Relaxed surfaces of Sr10As6O25 (P-6)

Miller indices refer to the conventional cell with roughly a = 10.1 Å, c = 7.4 Å. A slab's termination, or an adsorbate's site, needn't be the most stable one. Unless it was free, the lattice is the bulk crystal's, which may come from another functional.

A (10-12) slab (24 As, 100 O and 40 Sr atoms), relaxed in r2SCAN with the first 106 atoms held:
164
Lattice="10.0783 0 0 0 18.9636 0 0 0 32.6014" pbc="T T F"
Sr 3.847 12 11.932
Sr 1.274 2.108 12.106
O 1.901 15.109 12.108
O 4.292 17.395 12.221
O 8.316 11.161 12.288
As 7.957 1.471 12.376
O 2.271 7.381 12.397
O 3.393 1.002 12.575
As 6.775 10.528 12.557
O 6.485 0.684 12.711
O 2.86 4.137 12.69
O 9.25 0.467 12.803
O 3.684 9.62 12.942
O 0.867 9.734 12.894
O 6.94 5.998 12.983
O 7.966 2.945 13.196
O 6.801 8.972 13.217
As 3.398 18.399 13.24
As 2.233 8.822 13.281
O 1.807 17.87 13.465
O 5.906 11.487 13.645
O 7.899 14.026 13.651
Sr 6.504 17.404 13.663
Sr 8.958 7.653 13.777
Sr 5.039 2.404 14.036
Sr 0 11.854 13.963
O 9.1 16.549 14.026
O 4.633 6.812 14.134
O 2.927 12.835 14.157
O 0.867 2.377 14.52
As 6.109 6.055 14.455
Sr 2.3 15.374 14.525
O 0 5.79 14.568
Sr 2.313 5.752 14.584
As 8.802 15.016 14.676
O 4.292 18.434 14.671
O 2.271 8.457 14.932
O 0.2 14.237 15.007
O 5.935 4.509 15.111
Sr 5.039 9.183 15.116
Sr 0 18.682 15.156
Sr 8.886 3.965 15.342
O 6.94 7.074 15.519
Sr 6.313 13.038 15.516
O 9.331 9.36 15.631
O 3.277 3.127 15.698
As 2.918 12.4 15.787
O 7.31 18.31 15.807
As 1.736 2.494 15.967
O 8.432 11.931 15.986
O 1.446 11.613 16.121
O 7.899 15.066 16.1
O 4.21 11.396 16.213
O 5.906 1.7 16.304
O 8.723 1.586 16.352
O 1.901 16.927 16.394
O 1.762 0.938 16.627
O 2.927 13.874 16.606
As 7.273 0.787 16.691
As 8.437 10.365 16.651
O 6.846 9.836 16.875
O 0.867 3.453 17.056
O 2.86 5.992 17.061
Sr 1.465 9.37 17.073
Sr 3.918 18.582 17.187
Sr 5.039 3.82 17.373
O 4.061 8.515 17.436
Sr 0 13.333 17.446
O 9.672 17.741 17.544
O 7.966 4.8 17.567
Sr 7.339 7.339 17.935
O 5.906 13.306 17.931
As 1.07 16.984 17.866
O 5.039 16.719 17.978
Sr 7.352 16.681 17.994
As 3.763 6.982 18.086
O 9.331 10.4 18.081
O 7.31 0.423 18.342
O 5.239 6.203 18.417
Sr 0 1.149 18.526
O 0.895 15.438 18.522
Sr 5.039 10.648 18.567
Sr 3.847 14.895 18.752
Sr 1.274 5.003 18.926
O 1.901 18.004 18.929
O 4.292 1.326 19.042
O 8.316 14.056 19.108
As 7.957 4.366 19.197
O 2.271 10.276 19.217
O 3.393 3.897 19.396
As 6.775 13.423 19.377
O 6.485 3.579 19.531
O 2.86 7.032 19.511
O 9.25 3.362 19.623
O 0.867 12.629 19.714
O 6.94 8.893 19.804
O 3.684 12.515 19.762
O 7.966 5.84 20.016
O 6.801 11.867 20.037
As 3.398 2.33 20.061
As 2.233 11.717 20.101
O 1.807 1.802 20.285
Sr 6.504 1.336 20.483
O 5.906 14.382 20.466
O 7.899 16.921 20.471
Sr 8.958 10.548 20.598
O 0.784 18.341 7.768
Sr 0.481 15.646 8.432
O 3.304 0.157 8.896
Sr 8.849 0.469 8.878
As 1.78 18.533 9.128
O 8.804 17.038 9.235
O 6.348 15.614 9.34
O 2.082 14.09 9.57
O 6.621 18.445 9.562
O 1.862 16.975 9.829
As 7.233 16.898 9.914
O 2.967 3.111 10.219
O 0.803 0.446 10.251
Sr 4.857 0.9 10.545
Sr 4.006 15.588 10.505
O 9.743 14.636 10.609
O 8.063 1.98 10.734
O 4.637 5.475 10.785
As 1.199 13.982 11.03
O 5.838 10.425 11.143
As 3.819 4.073 11.291
Sr 7.114 4.387 11.315
Sr 7.318 13.686 11.328
O 5.073 13.917 11.606
O 7.533 16.677 11.565
O 5.222 3.103 11.679
O 1.201 12.471 11.704
Sr 0.06 17.047 11.743
Sr 4.811 7.778 11.793
Sr 5.27 5.367 20.777
Sr 0.026 14.724 20.826
O 8.814 0.539 20.935
O 4.697 9.932 20.934
O 2.856 15.835 20.955
Sr 2.323 18.305 21.216
Sr 2.557 8.805 21.3
As 6.082 8.978 21.286
O 4.344 2.394 21.47
As 8.722 17.941 21.536
O 5.378 7.497 21.747
O 0.219 17.293 21.744
O 2.461 11.472 21.774
Sr 5.072 12.249 21.939
O 0.499 9.521 22.009
O 9.182 12.544 22.08
O 7.003 9.842 22.364
Sr 6.46 15.691 22.421
As 2.88 15.436 22.612
O 1.47 14.565 22.981
O 4.289 14.642 23.028
O 8.708 14.98 23.07
O 7.985 17.803 23.053
Sr 0.735 11.293 23.444
O 6.757 13.271 23.374
As 8.429 13.307 23.412
O 2.65 16.951 23.393
Sr 0.212 16.426 24.014
O 9.235 12.782 24.768
